Relaxed surfaces of OSr4Zn2 (P4/nmm)

Miller indices refer to the conventional cell with roughly a = 3.8 Å, c = 26.4 Å. A slab's termination, or an adsorbate's site, needn't be the most stable one. Unless it was free, the lattice is the bulk crystal's, which may come from another functional.

A (001) slab (2 O, 8 Sr and 4 Zn atoms), relaxed in RPBE with the first 8 atoms held:
14
Lattice="3.8442 0 0 0 3.8442 0 0 0 39.3386" pbc="T T F"
Sr 2.883 2.883 12.948
Zn 0.961 0.961 14.733
Sr 2.883 2.883 16.784
Zn 0.961 0.961 18.792
Sr 2.883 2.883 20.65
Sr 0.961 0.961 23.937
Zn 2.883 2.883 25.795
Sr 0.961 0.961 27.803
Sr 2.883 2.883 7.632
O 0.961 0.961 7.724
Sr 0.961 0.961 10.133
O 2.883 2.883 10.162
Zn 2.883 2.883 29.888
Sr 0.961 0.961 31.777

A (001) slab with N added as an adsorbate (1 N, 4 O, 16 Sr and 8 Zn atoms), relaxed in RPBE with the first 24 atoms held:
29
Lattice="3.8442 3.8442 0 -3.8442 3.8442 0 0 0 39.3386" pbc="T T F"
Sr -0.961 2.883 6.382
Sr 2.883 2.883 6.382
O 0.961 0.961 6.474
O 0.961 4.805 6.474
Sr 0.961 0.961 8.883
O -0.961 2.883 8.912
O 2.883 2.883 8.912
Sr 0.961 4.805 8.883
Sr -0.961 2.883 11.698
Sr 2.883 2.883 11.698
Zn 0.961 0.961 13.483
Zn 0.961 4.805 13.483
Sr -0.961 2.883 15.534
Sr 2.883 2.883 15.534
Zn 0.961 0.961 17.542
Zn 0.961 4.805 17.542
Sr -0.961 2.883 19.4
Sr 2.883 2.883 19.4
Sr 0.961 0.961 22.687
Sr 0.961 4.805 22.687
Zn -0.961 2.883 24.545
Zn 2.883 2.883 24.545
Sr 0.961 0.961 26.553
Sr 0.961 4.805 26.553
Zn 2.883 2.883 28.654
Zn -0.961 2.883 28.79
N -0.961 2.883 30.741
Sr 0.961 0.961 30.79
Sr 0.961 4.805 30.79
